Relaxed structures: Sc2HfRh9

In Sc2HfRh9, one Sc atom in 8 was replaced by Zr or Lu. All runs used one cell of 48 atoms, in which the atoms and the lattice relaxed.

Sc2HfRh9 (P4/mmm), relaxed in r2SCAN:
{"group": "P4/mmm", "cell": {"a": 3.906, "c": 11.698}, "sites": [["Hf", "1a", 0, 0, 0], ["Rh", "1c", 0.5, 0.5, 0], ["Rh", "2e", 0, 0.5, 0.5], ["Rh", "2h", 0.5, 0.5, 0.334], ["Rh", "4i", 0, 0.5, 0.1668], ["Sc", "2g", 0, 0, 0.3333]]}

Sc2HfRh9 (P4/mmm), relaxed in PBEsol:
{"group": "P4/mmm", "cell": {"a": 3.883, "c": 11.624}, "sites": [["Hf", "1a", 0, 0, 0], ["Rh", "1c", 0.5, 0.5, 0], ["Rh", "2e", 0, 0.5, 0.5], ["Rh", "2h", 0.5, 0.5, 0.334], ["Rh", "4i", 0, 0.5, 0.1671], ["Sc", "2g", 0, 0, 0.3336]]}

Sc2HfRh9 (P4/mmm), relaxed in HSE06:
{"group": "P4/mmm", "cell": {"a": 3.892, "c": 11.67}, "sites": [["Hf", "1a", 0, 0, 0], ["Rh", "1c", 0.5, 0.5, 0], ["Rh", "2e", 0, 0.5, 0.5], ["Rh", "2h", 0.5, 0.5, 0.3344], ["Rh", "4i", 0, 0.5, 0.1668], ["Sc", "2g", 0, 0, 0.3327]]}

Zr substituting for Sc in Sc2HfRh9 (P4/mmm), 1 in 8, relaxed in r2SCAN:
{"group": "I4mm", "cell": {"a": 7.818, "c": 23.413}, "sites": [["Hf", "2a", 0, 0, 0.0001], ["Hf", "2a", 0, 0, 0.5003], ["Hf", "4b", 0, 0.5, 0.4995], ["Rh", "8c", 0.2492, 0.2492, 0.667], ["Rh", "8c", 0.2499, 0.2499, 0.8331], ["Rh", "8c", 0.25, 0.25, 0.4999], ["Rh", "8d", 0, 0.2498, 0.4166], ["Rh", "8d", 0, 0.2498, 0.9166], ["Rh", "8d", 0, 0.2502, 0.7501], ["Rh", "8d", 0, 0.2503, 0.5832], ["Rh", "8d", 0, 0.2505, 0.0831], ["Rh", "8d", 0, 0.2511, 0.2504], ["Sc", "2a", 0, 0, 0.3331], ["Sc", "2a", 0, 0, 0.6665], ["Sc", "2a", 0, 0, 0.8331], ["Sc", "4b", 0, 0.5, 0.1667], ["Sc", "4b", 0, 0.5, 0.3339], ["Zr", "2a", 0, 0, 0.1669]]}

Zr substituting for Sc in Sc2HfRh9 (P4/mmm), 1 in 8, relaxed in PBEsol:
{"group": "I4mm", "cell": {"a": 7.772, "c": 23.265}, "sites": [["Hf", "2a", 0, 0, 0.0001], ["Hf", "2a", 0, 0, 0.5002], ["Hf", "4b", 0, 0.5, 0.4995], ["Rh", "8c", 0.2492, 0.2492, 0.667], ["Rh", "8c", 0.2499, 0.2499, 0.833], ["Rh", "8c", 0.2499, 0.2499, 0.4999], ["Rh", "8d", 0, 0.2498, 0.4164], ["Rh", "8d", 0, 0.2498, 0.9165], ["Rh", "8d", 0, 0.2501, 0.7501], ["Rh", "8d", 0, 0.2503, 0.5834], ["Rh", "8d", 0, 0.2505, 0.0833], ["Rh", "8d", 0, 0.2512, 0.2504], ["Sc", "2a", 0, 0, 0.333], ["Sc", "2a", 0, 0, 0.6666], ["Sc", "2a", 0, 0, 0.833], ["Sc", "4b", 0, 0.5, 0.1668], ["Sc", "4b", 0, 0.5, 0.3338], ["Zr", "2a", 0, 0, 0.1671]]}

Zr substituting for Sc in Sc2HfRh9 (P4/mmm), 1 in 8, relaxed in HSE06:
{"group": "I4mm", "cell": {"a": 7.79, "c": 23.347}, "sites": [["Hf", "2a", 0, 0, 0], ["Hf", "2a", 0, 0, 0.5003], ["Hf", "4b", 0, 0.5, 0.4996], ["Rh", "8c", 0.2497, 0.2497, 0.6672], ["Rh", "8c", 0.2499, 0.2499, 0.8328], ["Rh", "8c", 0.25, 0.25, 0.4999], ["Rh", "8d", 0, 0.2499, 0.9166], ["Rh", "8d", 0, 0.2499, 0.4166], ["Rh", "8d", 0, 0.2501, 0.0832], ["Rh", "8d", 0, 0.2502, 0.75], ["Rh", "8d", 0, 0.2503, 0.5833], ["Rh", "8d", 0, 0.2507, 0.2503], ["Sc", "2a", 0, 0, 0.3335], ["Sc", "2a", 0, 0, 0.6662], ["Sc", "2a", 0, 0, 0.8334], ["Sc", "4b", 0, 0.5, 0.1664], ["Sc", "4b", 0, 0.5, 0.3341], ["Zr", "2a", 0, 0, 0.1665]]}

Lu substituting for Sc in Sc2HfRh9 (P4/mmm), 1 in 8, relaxed in r2SCAN:
{"group": "I4mm", "cell": {"a": 7.824, "c": 23.44}, "sites": [["Hf", "2a", 0, 0, 0.0004], ["Hf", "2a", 0, 0, 0.4998], ["Hf", "4b", 0, 0.5, 0.4995], ["Lu", "2a", 0, 0, 0.167], ["Rh", "8c", 0.2465, 0.2465, 0.667], ["Rh", "8c", 0.2498, 0.2498, 0.4997], ["Rh", "8c", 0.2498, 0.2498, 0.8333], ["Rh", "8d", 0, 0.2496, 0.9168], ["Rh", "8d", 0, 0.2496, 0.7503], ["Rh", "8d", 0, 0.2497, 0.4165], ["Rh", "8d", 0, 0.2497, 0.583], ["Rh", "8d", 0, 0.253, 0.0823], ["Rh", "8d", 0, 0.2539, 0.2513], ["Sc", "2a", 0, 0, 0.3329], ["Sc", "2a", 0, 0, 0.6665], ["Sc", "2a", 0, 0, 0.8335], ["Sc", "4b", 0, 0.5, 0.1666], ["Sc", "4b", 0, 0.5, 0.334]]}

Lu substituting for Sc in Sc2HfRh9 (P4/mmm), 1 in 8, relaxed in PBEsol:
{"group": "I4mm", "cell": {"a": 7.778, "c": 23.291}, "sites": [["Hf", "2a", 0, 0, 0.0004], ["Hf", "2a", 0, 0, 0.4998], ["Hf", "4b", 0, 0.5, 0.4995], ["Lu", "2a", 0, 0, 0.1671], ["Rh", "8c", 0.2466, 0.2466, 0.667], ["Rh", "8c", 0.2498, 0.2498, 0.4997], ["Rh", "8c", 0.2498, 0.2498, 0.8333], ["Rh", "8d", 0, 0.2496, 0.9166], ["Rh", "8d", 0, 0.2497, 0.4163], ["Rh", "8d", 0, 0.2497, 0.5832], ["Rh", "8d", 0, 0.2497, 0.7503], ["Rh", "8d", 0, 0.253, 0.0825], ["Rh", "8d", 0, 0.2539, 0.2512], ["Sc", "2a", 0, 0, 0.3328], ["Sc", "2a", 0, 0, 0.6667], ["Sc", "2a", 0, 0, 0.8334], ["Sc", "4b", 0, 0.5, 0.1667], ["Sc", "4b", 0, 0.5, 0.3339]]}

Lu substituting for Sc in Sc2HfRh9 (P4/mmm), 1 in 8, relaxed in HSE06:
{"group": "I4mm", "cell": {"a": 7.799, "c": 23.383}, "sites": [["Hf", "2a", 0, 0, 0.0004], ["Hf", "2a", 0, 0, 0.4998], ["Hf", "4b", 0, 0.5, 0.4995], ["Lu", "2a", 0, 0, 0.1669], ["Rh", "8c", 0.2463, 0.2463, 0.6672], ["Rh", "8c", 0.2498, 0.2498, 0.4996], ["Rh", "8c", 0.2498, 0.2498, 0.8331], ["Rh", "8d", 0, 0.2496, 0.7503], ["Rh", "8d", 0, 0.2496, 0.9168], ["Rh", "8d", 0, 0.2497, 0.583], ["Rh", "8d", 0, 0.2497, 0.4165], ["Rh", "8d", 0, 0.2531, 0.0822], ["Rh", "8d", 0, 0.2541, 0.2513], ["Sc", "2a", 0, 0, 0.3332], ["Sc", "2a", 0, 0, 0.6661], ["Sc", "2a", 0, 0, 0.8337], ["Sc", "4b", 0, 0.5, 0.1663], ["Sc", "4b", 0, 0.5, 0.3343]]}
